Relaxed point defects in AgLuSe2 (P212121)

Each is one defect in a periodic cell, named by the atoms that it adds and removes. Nearby atoms may have rearranged, and its site needn't be the most stable one. Unless it was free, the lattice is the bulk crystal's, which may come from another functional.

As in place of one Se atom (Ag16AsLu16Se31, charge +1), loosely relaxed in r2SCAN:
64
Lattice="8.2848 -6.8141 0 -8.2848 -6.8141 0 0 0 -13.5601" pbc="T T T"
Se 1.166 -6.786 -13.229
Se -7.145 -6.701 -13.174
Se -3.032 -6.747 -13.143
Se 5.266 -6.711 -13.12
Ag -4.331 -8.811 -11.88
Ag 0.007 -8.795 -11.879
Lu -0.879 -5.429 -11.908
Ag -0.091 -1.989 -11.919
Lu -0.94 -12.159 -11.806
Ag 3.922 -8.725 -11.834
Lu -5.062 -5.355 -11.809
Lu 3.156 -5.382 -11.805
Se -2.944 -3.906 -10.607
Se -3.023 -10.768 -10.543
Se 1.149 -10.783 -10.47
Se 1.115 -3.95 -10.522
Se 7.187 -7.369 -9.857
Se -1.048 -7.427 -9.766
Se -5.279 -7.35 -9.841
Se 2.962 -7.335 -9.732
Ag -0.667 -5.074 -8.8
Lu -3.227 -8.793 -8.559
Lu 5.117 -8.755 -8.551
Ag -3.917 -5.362 -8.595
Ag 0.042 -12.188 -8.455
Ag 4.243 -5.343 -8.469
Lu 0.953 -1.962 -8.527
Lu 0.978 -8.883 -8.414
Se 3.175 -10.176 -7.189
Se -1.218 -10.13 -7.182
Se 2.987 -3.333 -7.151
Se -1.074 -3.241 -7.073
Se -3.308 -6.868 -6.446
Se 5.214 -6.877 -6.41
Se -7.287 -6.849 -6.414
Se 0.997 -7.39 -5.925
Ag -1.969 -4.911 -5.101
Ag 2.309 -4.938 -5.083
Ag -1.915 -11.548 -5.04
Ag 2.102 -11.446 -4.994
Lu 3.409 -8.352 -5.007
Lu -1.503 -8.257 -5.007
Lu -5.352 -8.247 -5.046
Lu -1.002 -1.355 -4.992
As 0.867 -9.388 -4.138
Se -3.37 -9.7 -3.667
Se 0.951 -2.908 -3.747
Se -2.976 -2.851 -3.624
Se -5.112 -6.204 -3.077
Se -0.979 -6.297 -3.031
Se 3.279 -6.311 -3
Se 7.41 -6.152 -3.041
Ag 1.969 -8.5 -2.025
Lu 1.153 -4.918 -1.764
Ag -2.219 -8.282 -1.679
Ag -6.364 -8.246 -1.713
Lu -3.005 -4.906 -1.696
Lu 5.267 -4.86 -1.67
Lu 1.174 -11.677 -1.634
Ag 6.235 -8.146 -1.585
Se -0.927 -10.297 -0.398
Se 3.21 -10.267 -0.382
Se -0.92 -3.557 -0.418
Se 3.152 -3.527 -0.38

As in place of one Se atom (Ag16AsLu16Se31, charge +3), loosely relaxed in r2SCAN:
64
Lattice="8.2848 -6.8141 0 -8.2848 -6.8141 0 0 0 -13.5601" pbc="T T T"
Se -3.064 -6.764 -13.165
Se 1.152 -6.787 -13.218
Se -7.159 -6.767 -13.135
Se 5.254 -6.732 -13.114
Ag -4.391 -8.816 -11.859
Ag -0.041 -8.81 -11.877
Ag 3.781 -8.736 -11.853
Lu -0.929 -5.453 -11.911
Ag -0.131 -2.052 -11.893
Lu -0.958 -12.177 -11.806
Lu -5.083 -5.364 -11.814
Lu 3.152 -5.396 -11.785
Se -3.026 -10.768 -10.557
Se -2.976 -3.883 -10.624
Se 1.138 -10.786 -10.49
Se 1.083 -4.003 -10.511
Se 7.181 -7.39 -9.861
Se -1.047 -7.457 -9.775
Se -5.268 -7.342 -9.829
Se 2.985 -7.351 -9.702
Ag -0.748 -5.117 -8.811
Lu -3.221 -8.789 -8.57
Ag -3.871 -5.314 -8.622
Lu 0.969 -1.98 -8.552
Ag 0.041 -12.198 -8.509
Lu 5.14 -8.749 -8.532
Ag 4.31 -5.345 -8.484
Lu 0.992 -8.887 -8.435
Se -1.206 -10.14 -7.179
Se 3.001 -3.335 -7.176
Se 3.152 -10.175 -7.146
Se -1.061 -3.259 -7.088
Se -3.301 -6.827 -6.467
Se -7.291 -6.843 -6.441
Se 5.284 -6.83 -6.419
Se 1.018 -7.409 -5.919
Ag 1.994 -11.44 -5.061
Lu -5.347 -8.212 -5.085
Ag -1.851 -4.902 -5.11
Ag -1.467 -11.47 -4.956
Lu 3.478 -8.286 -5.031
Lu -1.513 -8.229 -5.045
Lu -0.981 -1.383 -5.024
Ag 2.728 -4.695 -4.935
As 0.936 -9.244 -4.15
Se -3.346 -9.735 -3.711
Se -2.957 -2.885 -3.669
Se 0.993 -2.882 -3.724
Se -5.167 -6.155 -3.131
Se -0.991 -6.327 -3.037
Se 3.23 -6.339 -2.991
Se 7.359 -6.243 -3.002
Ag 1.765 -8.368 -1.841
Ag -2.319 -8.281 -1.691
Ag -6.295 -8.236 -1.7
Lu -3.042 -4.904 -1.705
Lu 1.118 -4.882 -1.748
Lu 1.125 -11.802 -1.586
Ag 6.041 -8.242 -1.562
Lu 5.259 -4.88 -1.648
Se -0.917 -10.296 -0.441
Se 3.145 -10.288 -0.435
Se -0.955 -3.569 -0.409
Se 3.151 -3.547 -0.378

As in place of one Se atom (Ag16AsLu16Se31, atomic moments summing to 0.7 μB), loosely relaxed in r2SCAN:
64
Lattice="8.2848 -6.8141 0 -8.2848 -6.8141 0 0 0 -13.5601" pbc="T T T"
Se -7.186 -6.721 -13.174
Se -3.038 -6.731 -13.185
Se 1.112 -6.715 -13.177
Se 5.238 -6.703 -13.171
Ag -4.236 -8.81 -11.885
Ag -0.129 -8.801 -11.902
Ag 4.027 -8.794 -11.868
Ag -0.146 -1.974 -11.905
Lu -0.95 -12.193 -11.826
Lu -5.113 -5.391 -11.825
Lu -0.962 -5.376 -11.822
Lu 3.185 -5.372 -11.811
Se -3.018 -10.791 -10.499
Se 1.117 -10.779 -10.522
Se -3.028 -3.971 -10.514
Se 1.119 -3.955 -10.536
Se -5.277 -7.392 -9.846
Se -1.145 -7.393 -9.845
Se 3.021 -7.365 -9.828
Se 7.145 -7.392 -9.833
Ag 0.111 -12.221 -8.478
Lu -3.208 -8.778 -8.509
Lu 0.944 -8.775 -8.536
Lu 5.071 -8.769 -8.481
Ag -4.069 -5.385 -8.49
Ag 0.12 -5.39 -8.515
Lu 0.947 -1.972 -8.526
Ag 4.329 -5.398 -8.417
Se 2.994 -10.157 -7.18
Se -1.122 -10.136 -7.177
Se -1.113 -3.328 -7.184
Se 3.03 -3.315 -7.173
Se -7.317 -6.925 -6.39
Se -3.219 -6.893 -6.41
Se 0.979 -6.875 -6.45
Se 5.15 -6.9 -6.372
Ag 2.047 -11.578 -5.053
Lu 3.02 -8.256 -5.091
Lu -1.106 -8.167 -5.086
Ag -1.957 -4.837 -5.113
Ag 2.197 -4.84 -5.097
Lu -1.135 -1.459 -5.07
Lu -5.26 -8.285 -5.05
Ag -1.024 -11.239 -4.708
Se -3.192 -9.688 -3.766
As 0.925 -9.616 -3.722
Se -3.206 -2.87 -3.746
Se 0.938 -2.862 -3.731
Se -5.115 -6.254 -3.079
Se -0.942 -6.25 -3.055
Se 3.175 -6.291 -3.053
Se 7.311 -6.366 -2.969
Lu 1.087 -11.653 -1.773
Lu 5.239 -4.854 -1.758
Ag 1.909 -8.299 -1.68
Ag -6.327 -8.239 -1.686
Ag -2.271 -8.237 -1.727
Lu -3.047 -4.869 -1.748
Lu 1.127 -4.855 -1.741
Ag 5.912 -8.329 -1.608
Se -0.998 -10.33 -0.398
Se 3.174 -10.347 -0.381
Se -0.976 -3.535 -0.4
Se 3.168 -3.516 -0.391

As in place of one Se atom (Ag16AsLu16Se31, charge +2, atomic moments summing to 0.7 μB), loosely relaxed in r2SCAN:
64
Lattice="8.2848 -6.8141 0 -8.2848 -6.8141 0 0 0 -13.5601" pbc="T T T"
Se -7.161 -6.759 -13.152
Se -3.064 -6.76 -13.172
Se 1.147 -6.781 -13.231
Se 5.243 -6.719 -13.126
Ag -4.345 -8.829 -11.873
Ag 0.001 -8.821 -11.892
Lu -0.923 -5.46 -11.9
Ag -0.121 -2.039 -11.909
Lu -0.961 -12.181 -11.807
Ag 3.842 -8.747 -11.844
Lu -5.083 -5.381 -11.803
Lu 3.148 -5.401 -11.782
Se -2.971 -3.909 -10.621
Se -3.029 -10.783 -10.541
Se 1.132 -10.81 -10.484
Se 1.087 -3.997 -10.523
Se 7.155 -7.403 -9.875
Se -1.072 -7.472 -9.788
Se -5.293 -7.373 -9.845
Se 2.955 -7.359 -9.715
Ag -0.677 -5.156 -8.785
Lu -3.245 -8.803 -8.558
Ag -3.955 -5.324 -8.639
Lu 0.935 -1.992 -8.56
Ag -0.023 -12.205 -8.496
Lu 5.106 -8.759 -8.54
Ag 4.282 -5.362 -8.458
Lu 0.954 -8.904 -8.439
Se 3.139 -10.17 -7.161
Se -1.232 -10.147 -7.163
Se 2.976 -3.333 -7.182
Se -1.086 -3.272 -7.099
Se -3.336 -6.823 -6.486
Se -7.304 -6.853 -6.443
Se 5.275 -6.865 -6.436
Se 0.995 -7.403 -5.96
Ag 1.995 -11.444 -5.053
Lu 3.447 -8.278 -5.058
Lu -5.359 -8.22 -5.083
Ag -1.938 -4.888 -5.117
Lu -1.528 -8.153 -5.04
Lu -1.007 -1.391 -5.036
Ag 2.712 -4.658 -4.908
Ag -0.975 -11.209 -4.739
As 0.905 -9.25 -4.134
Se -3.321 -9.718 -3.73
Se -3.004 -2.859 -3.663
Se 0.972 -2.868 -3.718
Se -5.148 -6.162 -3.133
Se -0.997 -6.288 -3.044
Se 3.242 -6.341 -2.998
Se 7.352 -6.272 -2.991
Ag 1.853 -8.42 -1.853
Lu 1.133 -4.89 -1.768
Ag -2.318 -8.272 -1.704
Ag -6.257 -8.234 -1.705
Lu -3.041 -4.895 -1.708
Lu 5.252 -4.874 -1.684
Lu 1.117 -11.794 -1.616
Ag 6.036 -8.276 -1.523
Se -0.926 -10.307 -0.443
Se 3.144 -10.307 -0.414
Se -0.946 -3.583 -0.408
Se 3.15 -3.553 -0.383
